Relaxed structures from a DFT study of interstitial H in amorphous In-Ga-Zn oxide (In:Ga:Zn = 2:3:1)

They can include metastable forms and reference structures, such as a clean host or a free molecule. Learned potentials proposed many of the starting structures, and made any amorphous part.

A periodic cell (Ga36HIn24O102Zn12, charge +1), relaxed in r2SCAN:
175
Lattice="12.9229 0 0 0 12.9229 0 0 0 12.9229" pbc="T T T"
Zn 12.546 3.483 0.044
O 7.421 8.426 0.128
O 3.561 2.383 0.191
Ga 2.839 4.111 0.232
Zn 6.222 4.537 0.448
O 1.117 4.643 0.447
O 1.823 7.759 0.529
O 8.611 2.739 0.683
Zn 1.185 11.357 0.673
Ga 9.505 4.332 0.799
O 8.068 5.573 0.815
O 4.62 8.468 0.895
Zn 10.428 11.601 0.906
Ga 12.15 8.844 0.993
O 6.296 1.158 1.068
Ga 2.946 9.1 1.116
O 5.667 11.029 1.12
O 11.636 2.181 1.236
O 10.455 9.637 1.162
O 3.741 12.71 1.243
O 1.105 0.284 1.296
Ga 7.051 12.331 1.313
Ga 2.672 1.229 1.433
Zn 4.727 6.666 1.401
O 3.639 5.131 1.581
O 8.851 12.831 1.597
In 1.074 6.215 1.804
In 6.387 9.166 1.833
Ga 7.306 2.423 1.923
O 12.132 7.226 1.857
O 0.168 10.182 1.913
Ga 12.506 0.811 2.084
O 6.105 3.8 2.164
O 2.521 2.63 2.614
O 9.866 4.449 2.642
O 8.129 10.044 2.609
O 2.953 10.183 2.606
O 11.361 12.343 2.583
Zn 7.805 6.12 2.717
O 6.22 7.229 2.717
Ga 9.648 9.092 2.791
Zn 11.372 3.12 2.889
O 12.768 4.585 2.87
In 4.485 11.583 2.95
In 4.17 3.813 3.19
O 6.535 12.406 3.206
In 11.127 6.105 3.296
O 9.347 7.299 3.313
O 2.081 7.16 3.397
In 9.562 0.319 3.509
O 0.179 1.785 3.589
O 7.937 1.963 3.605
Ga 12.332 10.771 3.559
Ga 1.075 3.444 3.702
O 5.695 9.886 3.904
Zn 2.223 9.114 3.97
O 10.833 9.775 4.063
O 4.205 0.34 4.242
Zn 7.392 10.861 4.231
O 10.533 2.001 4.405
In 6.169 1.078 4.511
O 2.477 4.392 4.488
O 4.711 5.839 4.47
O 7.544 5.211 4.554
In 5.455 7.933 4.607
O 5.403 3.036 4.734
In 8.982 3.5 4.662
Ga 2.909 6.243 4.754
O 12.593 12.115 4.849
O 12.321 6.395 4.925
O 0.595 9.675 4.856
O 8.746 12.064 4.988
O 10.124 5.163 5.293
O 3.532 8.352 5.32
Ga 5.933 4.682 5.353
In 12.421 1.305 5.51
O 0.09 3.524 5.57
In 8.646 6.725 5.633
O 8.643 8.801 5.692
O 2.781 11.095 5.921
In 3.304 0.605 6.016
In 0.431 7.74 5.995
Ga 0.971 11.409 5.958
Ga 11.833 4.968 6.126
In 10.489 9.668 6.161
O 2.115 6.213 6.407
O 6.529 7.523 6.368
O 1.306 0.465 6.493
O 6.666 0.511 6.468
O 8.129 3.221 6.622
O 3.276 2.617 6.812
In 1.758 4.079 6.771
Ga 3.239 9.502 6.781
Ga 8.433 12.227 6.805
O 7.059 10.846 7.008
O 5.558 4.924 7.098
O 11.902 8.594 7.195
Ga 7.502 9.014 7.306
O 9.996 11.306 7.325
O 11.678 1.152 7.455
O 10.94 3.851 7.454
O 12.798 5.84 7.455
O 1.699 8.648 7.495
O 0.031 11.095 7.544
Ga 7.286 1.855 7.603
O 8.67 6.024 7.664
Ga 5.55 11.711 7.74
Ga 9.187 4.261 7.775
O 4.122 12.916 7.819
O 4.567 10.103 7.947
Ga 5.716 6.559 7.958
O 8.68 0.722 8.073
O 4.073 7.437 8.144
Ga 2.359 6.754 8.264
O 9.096 8.994 8.3
Ga 12.161 12.538 8.341
Zn 1.912 1.179 8.362
O 0.863 2.819 8.362
In 4.399 3.549 8.375
Ga 11.964 2.765 8.546
Ga 0.119 9.471 8.491
O 2.644 4.842 8.655
O 6.239 2.622 8.87
O 6.658 7.992 8.89
Ga 9.883 10.61 9.114
Ga 12.449 6.036 9.223
O 6.066 12.483 9.334
In 8.876 7.228 9.432
O 0.71 0.04 9.481
O 9.003 3.732 9.53
Ga 9.696 0.867 9.634
O 3.352 2.018 9.615
O 5.412 5.33 9.617
In 4.786 8.876 9.605
O 11.497 9.739 9.633
O 10.827 12.313 9.608
O 1.065 7.021 9.662
Ga 4.374 0.426 9.755
O 10.966 6.836 9.913
O 1.391 9.801 9.885
O 12.402 4.351 9.95
O 8.336 11.094 10.043
O 11.102 2.024 10.066
In 1.621 3.602 10.251
In 7.075 4.054 10.253
Ga 1.555 11.538 10.466
O 3.33 11.995 10.547
Zn 10.572 3.999 10.707
Ga 7.253 12.593 10.757
O 8.414 1.102 10.926
O 7.993 5.937 10.858
O 3.641 7.649 10.878
Ga 11.159 8.429 10.885
Ga 4.384 5.963 11.045
O 9.349 8.492 11.166
O 5.556 9.854 11.348
In 12.419 0.666 11.391
O 3.125 4.676 11.422
In 1.624 8.293 11.382
O 5.346 0.398 11.505
O 0.669 2.386 11.69
In 7.96 9.912 11.729
O 6.099 3.322 11.917
O 0.463 11.827 11.88
H 5.313 9.2 12.045
O 12.485 8.522 12.121
Ga 7.481 6.762 12.382
In 4.316 11.568 12.419
O 7.578 11.815 12.449
O 10.804 0.007 12.506
O 10.834 4.431 12.528
O 5.625 6.156 12.483
Ga 5.267 1.842 12.593
O 2.612 10.263 12.633
Zn 9.289 1.101 12.795

A periodic cell (Ga36HIn24O102Zn12, charge +1), relaxed in HSE06:
175
Lattice="12.9229 0 0 0 12.9229 0 0 0 12.9229" pbc="T T T"
Zn 12.558 3.506 0.053
O 7.396 8.425 0.117
O 3.572 2.388 0.193
Ga 2.844 4.112 0.233
Zn 6.253 4.523 0.429
O 1.132 4.662 0.465
O 1.812 7.784 0.519
O 8.624 2.747 0.701
Zn 1.195 11.378 0.688
Ga 9.512 4.339 0.805
O 8.075 5.579 0.809
O 4.615 8.468 0.897
Zn 10.45 11.634 0.911
O 6.319 1.162 1.046
Ga 12.158 8.854 0.992
Ga 2.95 9.112 1.106
O 5.665 11.032 1.119
O 10.471 9.657 1.159
O 1.122 0.302 1.322
O 11.678 2.202 1.259
Ga 7.051 12.334 1.305
O 3.754 12.719 1.254
Ga 2.69 1.237 1.439
Zn 4.742 6.666 1.396
O 3.657 5.127 1.57
O 8.851 12.833 1.603
In 1.078 6.236 1.8
In 6.375 9.168 1.825
Ga 7.311 2.421 1.924
O 12.145 7.237 1.857
O 0.164 10.196 1.916
Ga 12.527 0.83 2.11
O 6.098 3.782 2.141
O 2.54 2.639 2.614
O 9.888 4.473 2.64
O 8.12 10.024 2.593
O 2.966 10.173 2.612
O 11.369 12.373 2.594
Zn 7.825 6.156 2.717
O 6.222 7.241 2.724
Ga 9.653 9.103 2.77
Zn 11.385 3.14 2.901
O 12.787 4.598 2.882
In 4.486 11.582 2.944
In 4.179 3.827 3.177
O 6.525 12.426 3.191
In 11.139 6.122 3.292
O 9.374 7.314 3.288
O 2.097 7.149 3.386
In 9.56 0.331 3.509
O 0.204 1.798 3.615
O 7.941 1.977 3.608
Ga 12.335 10.779 3.56
Ga 1.094 3.456 3.696
O 5.69 9.884 3.89
Zn 2.217 9.103 3.972
O 10.822 9.803 4.05
Zn 7.385 10.88 4.189
O 4.222 0.306 4.275
O 10.538 2.005 4.395
In 6.165 1.091 4.504
O 2.495 4.387 4.492
O 4.705 5.854 4.474
O 7.552 5.219 4.558
In 5.447 7.944 4.604
O 5.413 3.052 4.705
In 8.994 3.506 4.664
Ga 2.9 6.246 4.764
O 12.618 12.119 4.843
O 12.322 6.403 4.916
O 0.588 9.666 4.859
O 8.749 12.057 4.97
Ga 5.93 4.695 5.339
O 10.13 5.165 5.296
O 3.526 8.336 5.333
In 12.444 1.302 5.511
O 0.106 3.539 5.588
In 8.649 6.701 5.659
O 8.653 8.758 5.716
In 3.313 0.563 6.034
In 0.384 7.741 6.025
O 2.766 11.064 5.958
Ga 0.965 11.39 5.964
Ga 11.847 4.979 6.127
In 10.46 9.696 6.124
O 6.732 0.549 6.427
O 2.084 6.185 6.407
O 6.51 7.527 6.36
O 1.323 0.46 6.5
O 8.168 3.236 6.621
In 1.8 4.038 6.745
O 3.304 2.588 6.805
Ga 3.21 9.466 6.804
Ga 8.39 12.239 6.783
O 7.023 10.833 7.009
O 5.556 4.92 7.088
O 11.868 8.656 7.172
Ga 7.489 8.998 7.305
O 9.93 11.284 7.309
O 11.7 1.154 7.442
O 10.957 3.864 7.459
O 12.734 5.928 7.453
O 1.662 8.628 7.51
Ga 7.319 1.872 7.587
O 0.028 11.113 7.553
O 8.684 6.025 7.676
Ga 9.209 4.269 7.783
Ga 5.524 11.634 7.797
O 4.161 12.89 7.812
Ga 5.686 6.554 7.942
O 4.521 10.061 7.993
O 8.681 0.718 8.076
O 4.041 7.412 8.152
Ga 2.334 6.719 8.258
O 9.047 8.984 8.334
Zn 1.907 1.176 8.372
O 0.87 2.821 8.358
In 4.409 3.528 8.364
Ga 12.173 12.556 8.353
Ga 11.972 2.764 8.535
Ga 0.084 9.493 8.492
O 2.645 4.81 8.633
O 6.259 2.638 8.84
O 6.622 7.969 8.879
Ga 9.861 10.603 9.095
Ga 12.431 6.043 9.229
In 8.874 7.223 9.441
O 6.058 12.449 9.359
O 0.708 0.039 9.498
O 8.999 3.747 9.533
Ga 9.699 0.851 9.629
O 3.368 1.998 9.595
O 5.395 5.311 9.612
In 4.779 8.828 9.625
O 11.465 9.728 9.631
O 10.817 12.299 9.577
O 1.075 6.972 9.683
Ga 4.374 0.407 9.759
O 12.402 4.351 9.928
O 10.957 6.841 9.931
O 1.346 9.794 9.907
O 11.109 2.011 10.044
O 8.341 11.085 10.061
In 1.614 3.614 10.234
In 7.068 4.064 10.233
Ga 1.551 11.528 10.487
O 3.322 11.99 10.553
Zn 10.581 3.981 10.703
O 7.965 5.948 10.846
Ga 7.263 12.574 10.759
O 8.423 1.077 10.923
O 3.629 7.625 10.889
Ga 11.139 8.434 10.898
Ga 4.379 5.941 11.044
O 9.334 8.481 11.184
O 5.542 9.84 11.343
In 12.438 0.689 11.402
O 3.112 4.661 11.417
In 1.604 8.264 11.371
O 5.332 0.396 11.509
O 0.665 2.413 11.673
In 7.948 9.902 11.728
O 6.121 3.312 11.897
O 0.473 11.859 11.896
O 12.474 8.522 12.12
H 5.308 9.201 12.051
Ga 7.474 6.761 12.378
In 4.317 11.579 12.424
O 10.822 0.042 12.503
O 10.829 4.421 12.524
O 5.623 6.141 12.477
O 7.572 11.798 12.45
Ga 5.275 1.846 12.585
O 2.622 10.296 12.649
Zn 9.281 1.104 12.79

A periodic cell (Ga36HIn24O102Zn12, charge -1), relaxed in r2SCAN:
175
Lattice="12.9229 0 0 0 12.9229 0 0 0 12.9229" pbc="T T T"
Zn 12.556 3.475 0.059
O 7.433 8.419 0.138
O 3.538 2.347 0.166
Ga 2.848 4.084 0.21
O 1.143 4.638 0.45
O 1.726 7.774 0.517
O 8.683 2.735 0.644
Zn 5.763 4.667 0.555
Zn 1.304 11.301 0.709
Ga 9.494 4.373 0.777
O 8.104 5.627 0.842
Zn 10.415 11.555 0.903
O 6.332 1.171 1.032
Ga 12.151 8.828 0.993
Ga 2.969 9.011 1.118
O 5.693 10.957 1.095
O 3.782 12.669 1.141
O 11.695 2.119 1.216
O 10.455 9.603 1.207
O 4.549 8.202 1.286
Ga 7.049 12.328 1.269
O 1.159 0.201 1.399
Ga 2.708 1.178 1.42
O 3.828 4.99 1.51
O 8.866 12.791 1.569
Ga 7.342 2.471 1.844
In 1.042 6.208 1.797
In 6.374 9.093 1.826
O 12.121 7.21 1.869
O 0.145 10.173 1.908
Ga 12.527 0.745 2.096
O 6.121 3.778 2.166
Zn 4.51 6.646 2.33
O 2.882 10.223 2.54
O 2.532 2.574 2.626
O 9.929 4.415 2.606
O 8.111 10.014 2.637
O 11.347 12.312 2.591
Zn 7.816 6.103 2.713
O 12.796 4.545 2.839
Ga 9.63 9.069 2.822
Zn 11.375 3.075 2.85
In 4.48 11.593 2.874
O 6.38 7.352 3.042
O 6.531 12.472 3.144
In 4.186 3.707 3.253
In 11.132 6.065 3.312
O 2.296 7.1 3.261
O 9.386 7.282 3.37
In 9.544 0.305 3.483
O 7.978 1.957 3.53
O 0.17 1.765 3.588
Ga 12.312 10.714 3.567
Ga 1.079 3.413 3.703
O 5.637 10.022 3.885
Zn 2.313 9.132 3.974
O 10.798 9.75 4.124
O 4.21 0.366 4.189
O 4.643 5.756 4.216
Zn 7.354 10.949 4.167
O 10.541 1.964 4.409
O 7.622 5.064 4.418
In 6.179 1.154 4.46
O 2.457 4.354 4.527
In 8.999 3.458 4.665
O 5.457 3.096 4.792
Ga 2.928 6.242 4.784
O 0.626 9.614 4.817
O 12.612 12.069 4.825
O 12.456 6.331 4.857
In 5.64 8.178 4.868
O 8.739 12.059 4.984
O 10.191 5.142 5.247
Ga 5.955 4.869 5.346
O 3.56 8.297 5.323
In 12.426 1.265 5.498
O 0.095 3.495 5.586
In 8.622 6.628 5.6
O 8.465 8.718 5.73
O 2.788 11.022 5.902
Ga 0.975 11.361 5.945
In 3.308 0.504 5.977
In 0.362 7.749 6.013
Ga 11.864 4.954 6.117
O 6.488 6.68 6.128
In 10.318 9.658 6.211
O 6.766 0.668 6.393
O 2.09 6.204 6.407
O 1.304 0.405 6.455
H 5.975 9.08 6.479
O 8.144 3.335 6.652
In 1.801 4.052 6.742
Ga 3.255 9.442 6.83
Ga 8.428 12.358 6.804
O 3.185 2.479 6.87
O 5.133 4.828 7.01
O 11.841 8.65 7.171
O 7.093 11.047 7.151
Ga 7.417 9.163 7.323
O 9.997 11.388 7.316
O 11.694 1.148 7.443
O 12.713 5.936 7.441
O 10.963 3.838 7.453
O 1.66 8.64 7.492
O 0.051 11.102 7.545
Ga 7.295 1.953 7.608
O 8.855 6.066 7.656
Ga 9.234 4.289 7.831
O 4.096 12.92 7.815
Ga 5.609 6.432 7.892
Ga 5.505 11.705 7.853
O 8.728 0.85 8.062
O 4.053 7.479 8.096
O 4.47 10.153 8.057
Zn 1.94 1.201 8.304
Ga 2.342 6.761 8.274
O 9.059 9.098 8.257
Ga 12.167 12.54 8.333
O 0.857 2.824 8.37
In 4.358 3.482 8.397
Ga 11.968 2.749 8.537
Ga 0.079 9.486 8.489
O 2.594 4.85 8.656
O 6.662 7.911 8.707
O 6.271 2.717 8.892
Ga 9.853 10.687 9.117
Ga 12.404 6.089 9.223
O 6.104 12.713 9.273
In 8.839 7.288 9.388
O 0.719 0.062 9.468
Ga 9.694 0.91 9.646
O 9.002 3.761 9.576
O 5.396 5.35 9.575
O 11.465 9.788 9.618
O 10.842 12.361 9.617
O 3.348 2.035 9.658
O 1.033 7.049 9.657
In 4.855 8.855 9.653
Ga 4.374 0.465 9.787
O 12.397 4.402 9.945
O 10.933 6.897 9.926
O 1.344 9.831 9.882
O 8.325 11.189 10.021
O 11.12 2.049 10.074
In 1.581 3.643 10.247
In 7.061 4.111 10.341
Ga 1.576 11.566 10.444
O 3.341 12.011 10.526
Zn 10.584 4.017 10.722
O 8.015 5.985 10.85
O 3.583 7.64 10.812
Ga 7.239 12.637 10.75
O 8.427 1.136 10.946
Ga 11.088 8.499 10.886
Ga 4.368 5.986 11.029
O 9.271 8.611 11.071
O 5.672 10.087 11.075
In 12.436 0.652 11.394
O 3.118 4.676 11.405
In 1.603 8.332 11.373
O 5.357 0.4 11.504
In 7.734 9.909 11.634
O 0.662 2.396 11.684
O 0.574 11.868 11.922
O 6.04 3.39 11.993
O 12.432 8.56 12.106
In 4.435 11.41 12.301
O 5.632 6.188 12.368
Ga 7.428 6.74 12.401
O 7.582 11.841 12.432
O 10.867 4.446 12.54
O 10.834 12.884 12.505
Ga 5.27 1.842 12.588
O 2.69 10.158 12.604
Zn 9.315 1.065 12.788

A periodic cell (Ga36HIn24O102Zn12, charge -1), relaxed in HSE06:
175
Lattice="12.9229 0 0 0 12.9229 0 0 0 12.9229" pbc="T T T"
Zn 12.562 3.495 0.065
O 7.409 8.417 0.129
O 3.548 2.352 0.164
Ga 2.851 4.086 0.207
O 1.156 4.648 0.476
Zn 5.77 4.644 0.538
O 1.729 7.786 0.506
O 8.699 2.738 0.67
Zn 1.314 11.32 0.72
Ga 9.492 4.382 0.784
O 8.1 5.631 0.842
Zn 10.438 11.588 0.91
O 6.354 1.173 1.004
Ga 12.15 8.838 0.993
Ga 2.972 9.021 1.11
O 5.692 10.958 1.091
O 11.737 2.142 1.245
O 10.465 9.624 1.213
O 3.79 12.674 1.151
O 4.544 8.208 1.291
Ga 7.047 12.331 1.258
O 1.17 0.222 1.41
Ga 2.724 1.185 1.42
O 3.846 4.983 1.497
O 8.865 12.791 1.573
Ga 7.346 2.462 1.849
In 1.04 6.227 1.792
In 6.364 9.092 1.821
O 12.13 7.222 1.874
O 0.138 10.185 1.911
Ga 12.549 0.765 2.124
O 6.114 3.755 2.153
Zn 4.497 6.649 2.327
O 2.89 10.219 2.543
O 2.553 2.58 2.625
O 9.945 4.446 2.605
O 8.101 9.994 2.632
O 11.352 12.344 2.603
Zn 7.829 6.134 2.722
Ga 9.634 9.081 2.815
Zn 11.385 3.103 2.862
O 12.812 4.564 2.861
In 4.483 11.595 2.868
O 6.368 7.36 3.046
O 6.518 12.493 3.126
In 4.195 3.714 3.241
In 11.135 6.085 3.317
O 2.297 7.087 3.257
O 9.401 7.296 3.356
In 9.544 0.325 3.479
O 7.978 1.965 3.538
O 0.202 1.773 3.616
Ga 12.315 10.717 3.573
Ga 1.095 3.421 3.697
O 5.633 10.028 3.871
Zn 2.319 9.138 3.984
O 10.79 9.772 4.124
Zn 7.349 10.97 4.131
O 4.226 0.335 4.225
O 4.632 5.744 4.21
O 10.548 1.975 4.393
O 7.625 5.066 4.427
In 6.178 1.156 4.464
O 2.465 4.343 4.535
In 9.004 3.463 4.669
O 5.46 3.096 4.772
Ga 2.922 6.234 4.782
O 0.621 9.602 4.819
O 12.641 12.072 4.817
O 12.426 6.353 4.872
In 5.641 8.194 4.863
O 8.724 12.085 4.966
Ga 5.945 4.871 5.335
O 10.183 5.143 5.259
O 3.565 8.285 5.325
In 12.446 1.264 5.499
O 0.097 3.509 5.605
In 8.606 6.603 5.631
O 8.481 8.681 5.754
O 2.776 10.991 5.92
In 3.311 0.489 5.99
In 0.346 7.752 6.025
Ga 0.975 11.351 5.952
Ga 11.864 4.964 6.124
O 6.47 6.683 6.118
In 10.309 9.649 6.197
O 6.782 0.681 6.382
O 2.074 6.193 6.398
O 1.316 0.399 6.462
H 5.97 9.092 6.462
O 8.177 3.325 6.653
In 1.812 4.035 6.733
Ga 3.246 9.414 6.842
Ga 8.407 12.353 6.79
O 3.19 2.47 6.868
O 5.148 4.818 7.008
O 7.079 11.037 7.149
O 11.834 8.678 7.16
Ga 7.416 9.152 7.326
O 9.954 11.356 7.294
O 11.711 1.145 7.429
O 12.691 5.968 7.446
O 10.97 3.853 7.47
O 1.642 8.628 7.5
O 0.048 11.111 7.55
Ga 7.313 1.954 7.602
O 8.84 6.056 7.674
Ga 9.24 4.286 7.842
O 4.107 12.899 7.81
Ga 5.591 6.431 7.881
Ga 5.496 11.672 7.873
O 8.726 0.834 8.06
O 4.032 7.465 8.098
O 4.462 10.125 8.068
Zn 1.944 1.205 8.313
Ga 2.326 6.742 8.264
O 9.037 9.081 8.279
Ga 12.184 12.552 8.344
O 0.858 2.824 8.376
In 4.363 3.469 8.382
Ga 11.971 2.743 8.526
Ga 0.062 9.499 8.49
O 2.593 4.832 8.638
O 6.638 7.906 8.692
O 6.281 2.731 8.869
Ga 9.841 10.676 9.1
Ga 12.399 6.093 9.228
O 6.095 12.687 9.284
In 8.839 7.283 9.398
O 0.72 0.061 9.482
Ga 9.699 0.89 9.639
O 3.367 2.024 9.641
O 8.991 3.771 9.586
O 5.381 5.347 9.569
O 11.447 9.776 9.614
O 10.835 12.345 9.584
O 1.043 7.023 9.669
In 4.855 8.837 9.656
Ga 4.373 0.449 9.788
O 12.402 4.407 9.943
O 10.931 6.902 9.931
O 1.314 9.829 9.899
O 8.33 11.175 10.029
O 11.124 2.036 10.053
In 1.572 3.658 10.235
In 7.047 4.125 10.322
Ga 1.575 11.56 10.459
O 3.339 12 10.527
Zn 10.592 4.002 10.718
Ga 7.246 12.618 10.745
O 7.986 5.997 10.84
O 3.583 7.64 10.813
O 8.436 1.108 10.938
Ga 11.077 8.5 10.892
Ga 4.359 5.981 11.025
O 9.263 8.601 11.084
O 5.669 10.072 11.07
In 12.458 0.673 11.408
O 3.1 4.677 11.4
In 1.596 8.318 11.365
O 5.345 0.391 11.504
In 7.726 9.899 11.63
O 0.658 2.42 11.671
O 0.585 11.893 11.932
O 6.052 3.378 11.97
O 12.424 8.56 12.108
In 4.444 11.405 12.296
O 5.624 6.174 12.36
Ga 7.413 6.736 12.402
O 7.574 11.825 12.426
O 10.855 4.437 12.539
O 10.853 12.919 12.502
Ga 5.276 1.839 12.575
O 2.699 10.176 12.612
Zn 9.305 1.067 12.78

A periodic cell (Ga36HIn24O102Zn12, charge +1), relaxed in r2SCAN:
175
Lattice="12.9229 0 0 0 12.9229 0 0 0 12.9229" pbc="T T T"
Zn 12.58 3.462 0.045
O 3.554 2.294 0.115
Ga 2.848 4.015 0.173
O 1.173 4.612 0.466
Zn 5.784 4.582 0.536
O 1.718 7.788 0.533
O 8.695 2.732 0.616
Zn 1.229 11.313 0.649
Ga 9.541 4.353 0.765
O 8.254 5.716 0.833
Zn 10.457 11.548 0.906
Ga 12.169 8.813 0.995
O 6.341 1.168 1.089
O 4.563 8.312 1.06
Ga 2.918 9.064 1.141
O 5.73 10.949 1.095
O 3.844 12.678 1.143
O 11.721 2.114 1.212
O 10.462 9.581 1.188
O 1.18 0.205 1.344
Ga 7.091 12.3 1.265
Ga 2.733 1.161 1.402
O 3.942 4.888 1.425
O 8.891 12.773 1.579
In 1.028 6.193 1.793
Ga 7.387 2.478 1.853
O 12.12 7.203 1.892
In 6.321 9.121 1.944
O 0.181 10.165 1.881
Zn 4.343 6.69 2.02
Ga 12.565 0.746 2.089
O 6.318 3.919 2.234
O 2.595 2.56 2.602
O 9.891 4.383 2.625
O 8.115 9.93 2.608
O 2.977 10.219 2.592
O 11.401 12.307 2.6
Zn 7.722 5.963 2.716
Zn 11.388 3.06 2.845
O 12.787 4.527 2.826
O 6.231 7.203 2.828
Ga 9.663 9.026 2.808
In 4.53 11.608 2.876
O 2.551 6.912 3.073
In 4.231 3.732 3.226
O 6.576 12.345 3.16
In 11.113 6.047 3.309
O 9.344 7.248 3.377
In 9.602 0.283 3.486
O 8.006 1.944 3.544
O 0.238 1.745 3.58
Ga 12.397 10.686 3.573
Ga 1.111 3.409 3.662
O 5.675 9.872 3.96
O 10.818 9.793 4.058
O 4.271 0.328 4.227
Zn 2.415 9.485 4.215
Zn 7.416 10.812 4.229
O 10.58 1.964 4.396
In 6.277 1.027 4.452
O 2.504 4.349 4.455
O 4.754 5.75 4.469
O 7.583 5.181 4.597
In 9.025 3.466 4.661
Ga 2.948 6.222 4.75
In 5.498 7.911 4.692
O 0.57 9.507 4.749
O 5.462 2.966 4.751
O 12.458 6.3 4.843
O 12.708 12.051 4.848
O 8.734 12.06 4.974
O 10.18 5.153 5.253
O 3.524 8.215 5.314
Ga 5.984 4.622 5.388
In 12.466 1.27 5.481
O 0.119 3.489 5.56
In 8.688 6.729 5.606
O 8.62 8.813 5.7
O 2.754 10.787 5.854
In 3.437 0.845 5.976
In 0.368 7.732 5.984
Ga 1.071 11.476 6.036
Ga 11.866 4.936 6.104
In 10.463 9.706 6.131
O 1.444 0.455 6.449
O 6.685 0.529 6.438
O 2.089 6.186 6.371
O 6.532 7.534 6.441
O 8.116 3.228 6.605
In 1.771 4.084 6.749
O 3.373 2.752 6.78
Ga 8.402 12.241 6.796
Ga 3.276 9.279 6.899
O 7.034 10.851 6.996
O 5.554 4.951 7.102
O 11.854 8.624 7.182
Ga 7.487 9.028 7.321
O 9.981 11.323 7.308
O 11.738 1.125 7.417
O 10.941 3.808 7.408
O 12.727 5.897 7.444
O 1.637 8.564 7.529
Ga 7.282 1.855 7.606
O 8.736 6.02 7.631
O 0.062 11.095 7.559
Ga 5.502 11.69 7.726
O 4.05 12.877 7.745
Ga 9.194 4.243 7.771
O 8.708 0.751 8.036
Ga 5.679 6.572 7.996
O 4.571 10.072 7.966
O 4.02 7.494 8.113
O 0.888 2.793 8.324
Ga 2.3 6.753 8.277
O 9.054 9.005 8.334
Ga 12.153 12.527 8.348
Zn 1.927 1.127 8.364
In 4.416 3.612 8.424
Ga 11.979 2.751 8.513
Ga 0.067 9.459 8.506
O 2.611 4.867 8.645
O 6.247 2.641 8.871
O 6.644 7.951 8.955
Ga 9.863 10.64 9.093
Ga 12.384 6.06 9.225
O 6.087 12.637 9.206
In 8.836 7.21 9.414
O 0.704 0.038 9.474
O 9.004 3.662 9.505
Ga 9.685 0.878 9.618
O 3.36 2.016 9.562
O 5.388 5.315 9.604
O 10.819 12.318 9.598
Ga 4.38 0.437 9.72
O 1.014 6.996 9.695
In 4.803 8.912 9.7
O 11.433 9.726 9.65
O 12.378 4.344 9.887
O 10.907 6.856 9.945
O 1.349 9.801 9.883
O 8.309 11.176 9.946
O 11.127 2.002 10.038
In 1.592 3.617 10.21
In 7.079 3.984 10.315
Ga 1.568 11.54 10.448
O 3.333 12.007 10.505
Zn 10.567 3.955 10.694
Ga 7.209 12.633 10.714
O 8.074 5.826 10.813
O 8.405 1.125 10.906
O 3.591 7.633 10.856
Ga 11.039 8.449 10.931
Ga 4.361 5.964 11.037
O 5.644 10.117 11.119
O 9.203 8.471 11.248
In 12.426 0.662 11.392
O 3.119 4.641 11.384
In 1.579 8.295 11.38
O 5.39 0.372 11.459
In 7.736 9.931 11.528
O 0.684 2.391 11.662
O 0.504 11.84 11.878
O 6.077 3.321 12
O 12.416 8.513 12.111
Ga 7.493 6.59 12.332
In 4.41 11.425 12.316
O 5.668 6.126 12.355
O 7.615 11.828 12.404
O 10.891 4.41 12.505
O 10.825 12.879 12.494
Ga 5.293 1.777 12.591
O 2.649 10.204 12.619
H 6.009 8.286 12.69
Zn 9.304 1.045 12.761
O 6.988 8.343 12.835
